Relaxed structures from a DFT study of a Si vacancy near the interface of SiO2 on Si0.75Ge0.25(001) strained to Si

They can include metastable forms and reference structures, such as a clean host or a free molecule. Learned potentials proposed many of the starting structures, and made any amorphous part.

A periodic cell (Ge20H6O69Si112, charge -3, net moment 1 μB), relaxed in HSE06:
207
Lattice="10.8886 0 0 0 10.8886 0 0.5327 0.1803 30.2467" pbc="T T T"
H 1.757 2.508 0.199
O 2.774 8.199 0.2
O 8.288 2.702 0.269
Si 4.38 4.095 0.718
Si 1.632 7.096 0.681
Si 3.883 9.337 0.692
Si 7.208 1.581 0.843
Si 7.445 7.449 0.774
Si 9.149 9.161 0.834
Si 1.192 1.36 0.932
Si 9.361 3.785 0.928
Si 2.769 5.389 1.911
Si 8.211 5.546 1.978
Si 0.074 8.194 2.046
Si 5.553 8.218 1.973
Si 2.801 0.065 2.054
Si 5.703 2.831 2.146
Si 8.27 10.879 2.186
Si 10.699 2.565 2.401
Si 4.209 6.747 3.285
Si 4.263 1.393 3.384
Si 1.424 4.029 3.368
Si 9.657 6.756 3.396
Si 1.468 9.546 3.396
Si 7.218 4.029 3.51
Si 6.808 9.558 3.454
Si 9.309 1.319 3.824
Si 2.874 2.745 4.718
Ge 5.61 5.376 4.682
Si 2.892 8.162 4.684
Si 8.288 8.18 4.715
Ge 10.902 5.3 4.833
Ge 10.958 10.833 4.846
Ge 5.664 0.154 4.913
Ge 7.523 1.752 5.798
Si 9.418 3.808 6.059
Si 4.251 4.049 6.126
Ge 1.524 6.767 6.09
Ge 6.953 6.798 6.139
Si 4.212 9.536 6.099
Ge 1.498 1.395 6.159
Si 9.628 9.442 6.209
Si 8.319 0.063 7.443
Si 5.723 2.701 7.37
Si 10.977 2.774 7.515
Si 2.908 5.417 7.499
Si 8.36 5.375 7.47
Si 0.154 8.116 7.511
Si 5.566 8.201 7.492
Si 2.88 10.876 7.497
Si 4.286 1.409 8.752
Si 1.546 4.04 8.846
Si 6.969 4.065 8.834
Si 9.668 6.766 8.836
Si 1.512 9.506 8.847
Si 6.969 9.569 8.806
Si 9.68 1.351 8.875
Si 4.227 6.825 8.863
Si 8.325 8.178 10.148
Si 2.954 2.724 10.188
Si 8.327 2.735 10.231
Ge 5.602 5.421 10.233
Ge 11.037 5.387 10.222
Si 2.876 8.191 10.234
Ge 5.557 10.912 10.197
Ge 11.03 10.853 10.26
Ge 1.588 1.371 11.617
Si 4.248 4.057 11.642
Ge 1.531 6.785 11.635
Ge 7.005 6.837 11.629
Si 9.62 9.467 11.6
Si 4.196 9.573 11.623
Ge 6.919 1.409 11.656
Si 9.679 4.051 11.65
Si 5.577 8.235 12.938
Si 8.253 10.815 12.948
Si 11.07 2.71 12.985
Si 2.937 5.418 13.018
Si 8.358 5.427 13.036
Si 10.953 8.105 12.97
Si 5.557 2.776 13.118
Si 2.89 10.9 13.087
Si 9.644 1.286 14.202
Si 4.285 6.888 14.317
Si 1.441 9.438 14.274
Si 1.573 4.046 14.354
Si 7.001 4.13 14.445
Si 9.655 6.795 14.449
Si 6.892 9.52 14.381
Si 4.202 1.415 14.521
Si 10.907 10.743 15.549
Si 8.393 2.642 15.641
Si 2.819 8.15 15.657
Ge 11.108 5.406 15.755
Ge 5.783 5.732 15.79
Si 8.261 8.196 15.764
Si 3.027 2.964 15.9
Ge 5.598 10.91 15.866
O 1.054 0.828 16.368
Si 10.083 3.62 16.92
Si 4.215 4.597 17.026
Si 9.409 9.738 17.027
Si 7.321 1.162 17.1
Si 1.825 6.562 17.072
Si 3.976 9.598 17.056
Si 0.808 2.019 17.427
O 2.317 2.623 17.407
Ge 6.932 7.167 17.481
O 3.04 5.599 17.614
O 8.388 10.903 17.612
H 3.053 10.514 17.782
O 5.036 3.982 18.302
H 9.642 4.003 18.276
O 6.832 2.023 18.411
O 1.102 7.19 18.4
O 10.001 8.955 18.356
Si 5.337 8.556 18.593
O 11.21 1.317 18.808
Si 6.327 3.409 19.065
Si 10.638 7.676 19.118
O 7.551 4.478 19.165
O 9.59 6.43 19.203
Si 8.007 6.036 19.376
O 5.92 9.853 19.453
O 4.755 7.548 19.772
Si 10.909 1.289 20.378
O 5.825 3.108 20.561
O 11.058 8.175 20.604
O 9.32 1.222 20.749
Si 5.623 10.424 20.935
O 4.627 0.803 21
O 0.646 2.634 20.989
O 7.756 6.326 20.979
O 0.68 10.812 20.968
O 3.243 2.992 21.234
Si 4.704 2.361 21.434
Si 4.573 7.691 21.374
Si 10.913 9.457 21.569
O 7.02 10.921 21.551
O 1.59 4.989 21.698
O 3.058 7.273 21.748
Si 8.576 0.261 21.832
Si 1.79 3.371 21.843
O 4.92 9.226 21.779
O 9.327 9.717 21.794
O 5.549 6.723 22.213
Si 7.035 6.133 22.42
Si 2.338 6.104 22.6
O 6.965 4.575 22.875
O 5.202 2.548 22.962
O 0.736 9.181 22.98
O 8.72 0.908 23.292
O 1.584 2.833 23.345
O 3.467 5.275 23.401
O 7.744 6.96 23.619
O 1.344 6.753 23.684
Si 6.185 3.507 23.822
H 1.993 3.265 24.1
Si 0.654 8.122 24.194
O 10.021 7.785 24.529
O 7.197 2.556 24.633
Si 8.078 1.204 24.74
O 5.316 4.333 24.903
Si 3.912 5.121 24.94
Si 8.585 7.246 24.98
O 7.163 10.822 25.188
O 1.37 8.731 25.48
O 2.728 4.231 25.598
O 4.069 6.579 25.587
O 9.317 1.475 25.726
O 8.739 5.863 25.806
O 7.936 8.405 25.909
O 5.425 8.835 25.997
H 2.877 10.633 26.133
Si 6.857 9.583 26.21
O 0.734 2.724 26.397
Si 4.527 7.668 26.702
Si 2.143 9.491 26.69
Si 10.133 2.26 26.882
Si 2.002 3.589 26.907
O 9.315 3.625 27.201
Si 8.943 5.204 27.284
O 3.208 8.4 27.28
O 3.079 2.631 27.617
O 5.238 4.163 27.68
O 6.888 10.216 27.692
O 5.364 6.836 27.806
O 1.081 10.017 27.775
O 1.571 4.794 27.863
O 5.333 1.457 28.006
O 10.145 6.008 28.019
O 10.312 1.199 28.077
O 7.547 5.363 28.059
Si 4.533 2.829 28.311
Si 5.974 5.441 28.391
Si 6.111 0.253 28.795
Si 11.066 10.855 28.844
Si 0.543 5.509 28.9
O 10.01 9.84 29.509
O 1.354 6.718 29.58
H 7.69 7.444 29.572
O 5.05 10.201 29.564
O 7.176 0.953 29.757
O 4.388 3.126 29.877
O 10.898 4.41 29.93
O 1.103 0.565 29.995
O 5.723 5.353 29.974

A periodic cell (Ge20H6O69Si112, charge -3, net moment 1 μB), relaxed in HSE06:
207
Lattice="10.8886 0 0 0 10.8886 0 0.5327 0.1803 30.2467" pbc="T T T"
H 1.936 2.435 0.001
O 2.842 8.236 0.195
O 8.337 2.756 0.281
Si 1.7 7.129 0.665
Si 3.954 9.362 0.699
Si 1.329 1.367 0.806
Si 4.53 4.156 0.763
Si 7.514 7.488 0.837
Si 7.299 1.615 0.892
Si 9.436 3.826 0.916
Si 9.206 9.228 0.903
Si 2.857 5.43 1.887
Si 2.862 0.088 2.042
Si 8.316 5.588 2.025
Si 0.141 8.223 2.04
Si 5.612 8.27 2.005
Si 5.822 2.858 2.239
Si 8.381 0.103 2.288
Si 10.898 2.606 2.259
Si 1.489 4.104 3.331
Si 4.228 6.804 3.288
Si 4.276 1.45 3.39
Si 9.748 6.804 3.424
Si 1.507 9.579 3.391
Si 6.881 9.622 3.467
Si 7.24 4.184 3.634
Si 9.571 1.528 3.819
Si 2.861 2.777 4.719
Ge 5.557 5.456 4.744
Si 2.86 8.154 4.687
Si 8.304 8.192 4.719
Ge 10.82 5.189 4.838
Ge 0.126 10.856 4.84
Ge 5.592 0.115 4.884
Si 8.943 3.412 5.455
Ge 7.137 1.621 6.1
Ge 1.442 6.735 6.055
Si 4.16 9.523 6.13
Ge 1.493 1.423 6.181
Si 4.197 4.079 6.154
Ge 6.944 6.843 6.165
Si 9.606 9.496 6.187
Si 10.761 2.774 7.317
Si 8.31 5.203 7.257
Si 5.548 2.714 7.517
Si 2.805 5.409 7.503
Si 10.964 8.094 7.482
Si 5.512 8.19 7.515
Si 2.818 10.861 7.514
Si 8.257 10.905 7.517
Si 1.38 3.977 8.74
Si 9.564 6.653 8.711
Si 4.164 1.364 8.834
Si 6.935 4.081 8.822
Si 1.44 9.47 8.833
Si 9.647 1.361 8.851
Si 4.158 6.797 8.861
Si 6.904 9.52 8.854
Si 8.276 8.081 10.108
Si 2.804 2.72 10.168
Si 8.275 2.723 10.212
Ge 5.543 5.401 10.228
Ge 10.956 5.358 10.164
Si 2.816 8.173 10.225
Ge 10.956 10.822 10.24
Ge 5.505 10.889 10.231
Ge 1.502 1.339 11.612
Si 4.162 4.028 11.608
Si 9.621 4.038 11.632
Ge 1.46 6.75 11.595
Ge 6.943 6.805 11.628
Si 9.557 9.408 11.562
Si 4.131 9.544 11.63
Ge 6.877 1.399 11.653
Si 10.898 8.073 12.949
Si 5.523 8.21 12.935
Si 8.204 10.774 12.92
Si 11.002 2.691 12.975
Si 2.874 5.398 12.993
Si 8.299 5.4 13.029
Si 5.485 2.757 13.093
Si 2.824 10.881 13.08
Si 9.589 1.251 14.184
Si 1.517 4.028 14.336
Si 4.229 6.857 14.303
Si 1.383 9.408 14.262
Si 6.935 4.104 14.429
Si 9.602 6.771 14.436
Si 6.84 9.501 14.369
Si 4.146 1.393 14.507
Si 10.856 10.72 15.54
Si 8.334 2.611 15.614
Si 2.775 8.129 15.644
Ge 11.055 5.384 15.744
Si 8.213 8.179 15.749
Ge 5.733 5.712 15.782
Si 2.98 2.951 15.878
Ge 5.546 10.892 15.856
O 1.003 0.797 16.368
Si 10.026 3.591 16.891
Si 4.17 4.574 17.02
Si 9.358 9.72 17.016
Si 7.272 1.144 17.09
Si 1.782 6.539 17.054
Si 3.931 9.575 17.054
Si 0.762 2.005 17.409
O 2.269 2.611 17.382
Ge 6.888 7.155 17.467
O 2.992 5.575 17.605
O 8.337 10.884 17.604
H 3.004 10.49 17.774
H 9.578 3.965 18.247
O 4.987 3.96 18.302
O 9.957 8.941 18.345
O 6.794 2.013 18.401
O 1.068 7.183 18.378
Si 5.305 8.549 18.595
O 11.184 1.336 18.812
Si 6.291 3.399 19.056
O 7.509 4.474 19.15
Si 10.604 7.662 19.098
O 9.563 6.41 19.172
Si 7.978 6.029 19.355
O 5.894 9.844 19.456
O 4.739 7.537 19.779
Si 10.91 1.278 20.384
O 5.814 3.101 20.562
O 11.033 8.153 20.585
O 9.324 1.206 20.763
Si 5.629 10.404 20.949
O 0.685 10.787 20.937
O 4.644 0.789 21.041
O 0.659 2.603 21.025
O 7.752 6.328 20.961
O 3.253 2.965 21.288
Si 4.574 7.672 21.383
Si 4.722 2.349 21.465
Si 10.925 9.436 21.552
O 7.036 10.884 21.558
O 1.606 4.96 21.73
Si 8.588 0.242 21.847
O 3.061 7.253 21.766
O 4.927 9.205 21.793
O 9.347 9.704 21.82
Si 1.796 3.343 21.882
O 5.554 6.702 22.214
Si 7.052 6.137 22.411
Si 2.35 6.084 22.625
O 7.01 4.579 22.872
O 0.785 9.157 22.945
O 5.25 2.55 22.982
O 8.736 0.902 23.302
O 1.584 2.82 23.391
O 3.489 5.278 23.434
O 7.76 6.982 23.601
O 1.344 6.73 23.699
Si 6.237 3.517 23.831
H 2.015 3.251 24.134
Si 0.68 8.123 24.178
O 10.036 7.834 24.509
O 7.252 2.575 24.649
Si 8.134 1.224 24.759
O 5.378 4.355 24.909
Si 3.972 5.136 24.962
Si 8.61 7.268 24.957
O 7.224 10.85 25.239
O 1.416 8.732 25.452
O 2.812 4.23 25.639
O 4.141 6.595 25.608
O 9.397 1.516 25.715
O 8.788 5.874 25.763
O 7.958 8.407 25.912
O 5.461 8.882 26.054
Si 6.911 9.605 26.248
H 2.872 10.648 26.182
O 0.831 2.726 26.462
Si 4.57 7.692 26.73
Si 2.148 9.479 26.693
Si 10.204 2.285 26.891
Si 2.098 3.603 26.959
O 9.395 3.663 27.192
Si 9.023 5.245 27.249
O 3.226 8.399 27.285
O 3.19 2.679 27.694
O 5.344 4.204 27.717
O 6.98 10.233 27.734
O 5.415 6.871 27.84
O 1.037 9.961 27.753
O 1.66 4.825 27.891
O 10.242 6.069 27.935
O 5.45 1.495 28.034
O 7.643 5.435 28.048
O 10.342 1.212 28.084
Si 4.659 2.867 28.361
Si 6.075 5.492 28.412
Si 6.201 0.278 28.832
Si 11.084 10.848 28.836
Si 0.604 5.577 28.868
O 1.41 6.781 29.559
H 7.771 7.494 29.63
O 10.008 9.898 29.562
O 5.117 10.232 29.575
O 7.241 0.963 29.834
O 1.196 0.527 29.937
O 4.586 3.149 29.939
O 10.898 4.506 29.891
O 5.87 5.399 30.004

A periodic cell (Ge20H6O69Si112), relaxed in HSE06:
207
Lattice="10.8886 0 0 0 10.8886 0 0.5327 0.1803 30.2467" pbc="T T T"
O 2.805 8.193 0.184
H 1.696 2.56 0.288
O 8.315 2.716 0.288
Si 1.674 7.079 0.634
Si 3.905 9.336 0.645
Si 4.514 4.105 0.782
Si 7.483 7.403 0.791
Si 9.19 9.139 0.815
Si 7.261 1.575 0.851
Si 9.409 3.775 0.928
Si 1.166 1.353 0.96
Si 2.806 5.363 1.883
Si 5.555 8.178 1.911
Si 2.829 0.077 2.021
Si 8.35 5.564 2.026
Si 0.143 8.229 1.986
Si 8.266 10.839 2.179
Si 5.868 2.828 2.289
Si 10.664 2.557 2.474
Si 4.205 6.751 3.241
Si 1.444 4.03 3.339
Si 4.263 1.426 3.359
Si 9.746 6.86 3.375
Si 6.799 9.494 3.391
Si 1.482 9.575 3.361
Si 7.298 4.222 3.696
Si 9.248 1.241 3.885
Si 2.87 2.755 4.702
Si 2.878 8.161 4.653
Si 8.292 8.188 4.699
Ge 0.123 5.428 4.75
Ge 5.572 5.475 4.757
Ge 5.529 10.886 4.787
Ge 10.961 10.802 4.855
Ge 7.285 1.338 5.815
Si 9.329 4.11 5.801
Ge 1.465 1.417 6.114
Si 4.246 4.045 6.109
Ge 1.577 6.788 6.119
Si 4.127 9.519 6.128
Ge 6.902 6.912 6.164
Si 9.648 9.395 6.208
Si 5.766 2.706 7.305
Si 10.797 2.768 7.314
Si 8.282 5.45 7.434
Si 2.899 5.384 7.506
Si 0.17 8.101 7.519
Si 5.49 8.228 7.53
Si 8.315 10.831 7.486
Si 2.822 10.906 7.489
Si 4.294 1.391 8.699
Si 1.409 4.035 8.729
Si 9.617 1.373 8.819
Si 6.973 4.065 8.801
Si 9.665 6.761 8.822
Si 1.492 9.516 8.848
Si 4.186 6.808 8.877
Si 6.902 9.538 8.854
Si 2.884 2.727 10.076
Si 8.297 8.146 10.14
Si 8.298 2.736 10.221
Ge 5.577 5.404 10.209
Ge 11.006 5.376 10.209
Si 2.844 8.192 10.236
Ge 5.522 10.924 10.212
Ge 10.99 10.874 10.213
Ge 1.575 1.364 11.564
Si 4.181 4.048 11.579
Si 9.657 4.042 11.638
Ge 1.498 6.784 11.621
Ge 6.982 6.809 11.617
Si 9.588 9.472 11.563
Si 4.169 9.562 11.621
Ge 6.888 1.42 11.651
Si 10.92 8.112 12.947
Si 5.561 8.221 12.922
Si 8.224 10.809 12.922
Si 11.066 2.701 12.951
Si 2.913 5.418 12.989
Si 8.336 5.416 13.025
Si 5.5 2.78 13.081
Si 2.859 10.897 13.063
Si 9.633 1.272 14.164
Si 1.557 4.044 14.325
Si 4.27 6.872 14.298
Si 1.418 9.435 14.255
Si 6.957 4.129 14.418
Si 9.627 6.799 14.432
Si 6.873 9.512 14.364
Si 4.17 1.409 14.5
Si 10.885 10.74 15.537
Si 8.368 2.633 15.587
Si 2.807 8.146 15.627
Ge 11.087 5.401 15.72
Ge 5.767 5.733 15.786
Si 8.234 8.192 15.756
Ge 5.57 10.901 15.843
Si 3.005 2.966 15.882
O 1.022 0.844 16.337
Si 10.048 3.618 16.877
Si 4.199 4.59 17.02
Si 1.804 6.561 17.042
Si 3.953 9.59 17.044
Si 9.388 9.735 17.018
Si 7.298 1.165 17.07
Si 0.776 2.022 17.417
O 2.283 2.635 17.371
Ge 6.912 7.17 17.484
O 3.018 5.599 17.573
O 8.363 10.906 17.57
H 3.009 10.521 17.717
H 9.57 4.024 18.209
O 5.017 3.986 18.291
O 1.08 7.201 18.349
O 9.98 8.955 18.335
O 6.816 2.042 18.359
Si 5.306 8.559 18.608
O 11.19 1.333 18.797
Si 6.313 3.411 19.058
O 7.533 4.485 19.144
Si 10.628 7.679 19.102
O 9.583 6.429 19.166
Si 8.008 6.032 19.377
O 5.885 9.863 19.442
O 4.736 7.541 19.773
Si 10.919 1.287 20.382
O 5.828 3.092 20.549
O 11.069 8.17 20.577
O 9.332 1.214 20.753
Si 5.625 10.416 20.947
O 0.697 10.801 20.94
O 4.637 0.798 21.034
O 0.669 2.625 20.99
O 7.772 6.33 20.971
O 3.262 2.998 21.262
Si 4.577 7.673 21.387
Si 4.719 2.359 21.455
O 7.039 10.895 21.535
Si 10.935 9.449 21.554
Si 8.591 0.24 21.828
O 1.598 4.97 21.766
O 3.073 7.242 21.781
O 4.932 9.207 21.783
O 9.35 9.702 21.787
Si 1.802 3.35 21.871
O 5.566 6.704 22.207
Si 7.058 6.134 22.42
Si 2.357 6.087 22.656
O 7.008 4.577 22.878
O 5.239 2.563 22.975
O 0.767 9.165 22.961
O 8.734 0.876 23.295
O 1.593 2.78 23.364
O 3.483 5.263 23.471
O 7.762 6.97 23.62
O 1.379 6.758 23.745
Si 6.234 3.512 23.829
H 2.047 3.179 24.11
Si 0.676 8.138 24.199
O 10.04 7.811 24.54
O 7.245 2.557 24.641
Si 8.107 1.196 24.738
O 5.389 4.34 24.935
Si 3.97 5.095 24.991
Si 8.608 7.26 24.972
O 7.182 10.828 25.218
O 1.371 8.78 25.49
O 9.353 1.465 25.73
O 2.84 4.153 25.681
O 4.113 6.545 25.67
O 8.773 5.875 25.809
O 7.951 8.399 25.929
O 5.444 8.841 26.068
Si 6.886 9.585 26.224
H 2.899 10.659 26.19
O 0.789 2.687 26.441
Si 2.157 9.503 26.703
Si 4.54 7.67 26.751
Si 10.163 2.257 26.872
Si 2.041 3.567 26.958
O 9.362 3.632 27.206
Si 8.951 5.202 27.269
O 3.207 8.401 27.307
O 6.939 10.235 27.717
O 3.056 2.657 27.828
O 5.199 4.19 27.785
O 1.107 10.02 27.825
O 1.554 4.809 27.85
O 5.362 6.865 27.906
O 5.354 1.484 28.037
O 7.548 5.344 28.048
O 10.31 1.216 28.105
O 10.114 6.007 28.082
Si 4.552 2.835 28.413
Si 5.993 5.462 28.425
Si 6.139 0.269 28.783
Si 11.064 10.869 28.84
Si 0.544 5.511 28.887
O 9.987 9.862 29.519
O 1.361 6.721 29.576
H 7.813 7.283 29.602
O 5.072 10.213 29.553
O 7.155 0.969 29.817
O 4.55 3.065 30.023
O 10.959 4.427 29.984
O 5.826 5.356 30.041
O 1.058 0.569 30.052

A periodic cell (Ge20H6O69Si112, charge -1, net moment 1 μB), relaxed in HSE06:
207
Lattice="10.8886 0 0 0 10.8886 0 0.5327 0.1803 30.2467" pbc="T T T"
O 10.492 4.272 0.034
O 2.827 8.193 0.185
O 8.413 2.727 0.425
Si 1.674 7.094 0.646
Si 4.286 4.062 0.687
Si 7.404 7.496 0.726
Si 9.161 9.126 0.721
Si 3.92 9.338 0.682
Si 7.271 1.589 0.813
H 1.225 2.534 0.928
Si 9.319 3.914 1.135
Si 0.96 1.098 1.187
Si 2.763 5.396 1.924
Si 8.184 5.699 2.003
Si 0.106 8.214 1.977
Si 5.577 8.261 1.988
Si 5.665 2.764 2.067
Si 8.307 10.825 2.076
Si 2.827 10.892 2.071
Si 10.189 0.995 2.914
Si 10.046 3.246 3.348
Si 4.279 6.709 3.259
Si 4.238 1.401 3.368
Si 1.413 4.137 3.444
Si 7.054 4.124 3.379
Si 9.716 6.842 3.4
Si 1.595 9.414 3.403
Si 6.877 9.599 3.456
Si 2.879 2.788 4.704
Si 3.045 8.134 4.691
Si 8.326 8.223 4.711
Ge 5.606 5.388 4.75
Ge 0.225 10.759 4.771
Ge 5.663 0.179 4.864
Ge 0.253 5.617 4.896
Si 9.683 3.949 5.81
Ge 7.287 1.753 5.893
Ge 1.565 1.367 6.106
Ge 6.982 6.84 6.115
Si 4.283 9.559 6.108
Si 4.226 4.065 6.158
Ge 1.669 6.977 6.224
Si 9.624 9.545 6.158
Si 8.357 5.313 7.318
Si 8.28 0.11 7.425
Si 5.667 2.706 7.426
Si 10.998 2.734 7.395
Si 2.921 5.454 7.54
Si 0.144 8.239 7.523
Si 5.598 8.206 7.505
Si 2.901 10.864 7.491
Si 9.683 6.732 8.729
Si 4.265 1.389 8.78
Si 9.665 1.395 8.826
Si 1.511 4.052 8.793
Si 6.991 4.076 8.802
Si 6.989 9.574 8.808
Si 4.256 6.846 8.886
Si 1.52 9.556 8.876
Si 8.346 8.139 10.094
Si 2.92 2.736 10.16
Si 8.336 2.759 10.218
Ge 5.643 5.443 10.224
Ge 11.032 5.403 10.187
Si 2.884 8.211 10.237
Ge 5.57 10.907 10.203
Ge 11.027 10.912 10.241
Si 9.634 9.461 11.543
Ge 1.583 1.398 11.619
Ge 6.931 1.419 11.639
Si 4.251 4.068 11.6
Si 9.684 4.075 11.635
Ge 1.537 6.789 11.612
Ge 7.027 6.853 11.625
Si 4.204 9.58 11.63
Si 10.963 8.117 12.943
Si 5.59 8.241 12.934
Si 8.262 10.803 12.908
Si 11.074 2.736 12.979
Si 2.951 5.426 12.993
Si 8.368 5.443 13.03
Si 5.553 2.783 13.088
Si 2.892 10.915 13.078
Si 9.649 1.281 14.167
Si 1.587 4.065 14.341
Si 4.298 6.887 14.307
Si 1.449 9.443 14.258
Si 6.996 4.141 14.422
Si 9.665 6.815 14.436
Si 6.906 9.528 14.37
Si 4.206 1.427 14.51
Si 10.912 10.751 15.532
Si 8.392 2.641 15.599
Si 2.828 8.154 15.64
Ge 11.117 5.421 15.736
Ge 5.794 5.738 15.788
Si 8.268 8.204 15.761
Si 3.031 2.978 15.894
Ge 5.602 10.915 15.852
O 1.057 0.859 16.32
Si 10.077 3.63 16.88
Si 4.222 4.605 17.027
Si 3.984 9.596 17.045
Si 9.417 9.749 17.022
Si 7.324 1.175 17.083
Si 1.827 6.574 17.065
Si 0.801 2.027 17.406
O 2.308 2.638 17.386
Ge 6.948 7.168 17.488
O 3.046 5.614 17.595
O 8.392 10.917 17.584
H 3.051 10.522 17.743
H 9.604 4.027 18.219
O 5.046 3.998 18.297
O 10.003 8.962 18.342
O 6.841 2.046 18.381
O 1.099 7.202 18.383
Si 5.341 8.555 18.596
O 11.193 1.308 18.769
Si 6.334 3.418 19.068
Si 10.642 7.69 19.119
O 7.558 4.485 19.174
O 9.594 6.444 19.213
Si 8.02 6.036 19.411
O 5.915 9.863 19.431
O 4.782 7.54 19.775
Si 10.906 1.302 20.35
O 5.828 3.101 20.555
O 11.07 8.198 20.595
O 9.319 1.239 20.725
O 0.649 2.658 20.924
Si 5.62 10.434 20.919
O 4.615 0.805 20.975
O 7.775 6.309 21.017
O 0.682 10.834 20.951
O 3.24 3.005 21.206
Si 4.692 2.36 21.42
Si 4.593 7.693 21.38
O 7.019 10.936 21.522
Si 10.917 9.482 21.561
O 1.59 5.002 21.677
O 3.08 7.266 21.747
Si 8.573 0.28 21.809
Si 1.783 3.382 21.804
O 4.928 9.234 21.766
O 9.33 9.739 21.782
O 5.571 6.743 22.238
Si 7.042 6.121 22.458
Si 2.338 6.107 22.591
O 6.928 4.563 22.903
O 5.176 2.534 22.954
O 0.735 9.204 22.975
O 8.702 0.934 23.27
O 1.558 2.825 23.299
O 3.439 5.26 23.416
O 1.343 6.767 23.667
O 7.757 6.904 23.688
Si 6.143 3.487 23.834
H 1.922 3.274 24.063
Si 0.659 8.135 24.179
O 10.03 7.796 24.536
O 7.157 2.538 24.649
Si 8.05 1.195 24.716
O 5.26 4.286 24.93
Si 3.882 5.118 24.954
Si 8.617 7.239 25.024
O 7.153 10.796 25.156
O 1.381 8.735 25.471
O 4.09 6.581 25.579
O 9.278 1.446 25.727
O 2.673 4.306 25.669
O 8.824 5.897 25.916
O 7.96 8.402 25.946
O 5.447 8.825 26.025
H 2.938 10.621 26.076
Si 6.876 9.582 26.201
O 0.694 2.713 26.324
Si 2.186 9.5 26.647
Si 4.535 7.66 26.701
Si 10.112 2.242 26.849
Si 1.947 3.55 26.905
O 9.297 3.59 27.232
O 3.222 8.403 27.279
Si 8.928 5.163 27.361
O 3.025 2.556 27.572
O 5.148 4.135 27.716
O 6.916 10.254 27.677
O 5.339 6.814 27.827
O 1.158 10.064 27.753
O 1.469 4.619 27.999
O 10.336 1.211 28.069
O 5.297 1.462 28.068
O 7.492 5.292 28.074
Si 4.434 2.8 28.323
O 10.077 5.88 28.263
Si 5.92 5.405 28.387
Si 6.158 0.283 28.783
Si 11.114 10.872 28.799
Si 0.54 5.42 29.049
O 10.056 9.825 29.433
O 1.416 6.673 29.569
H 7.623 7.334 29.565
O 5.157 10.213 29.615
O 7.253 1.033 29.697
O 4.183 3.114 29.892
O 1.123 0.591 29.984
O 5.666 5.303 29.981
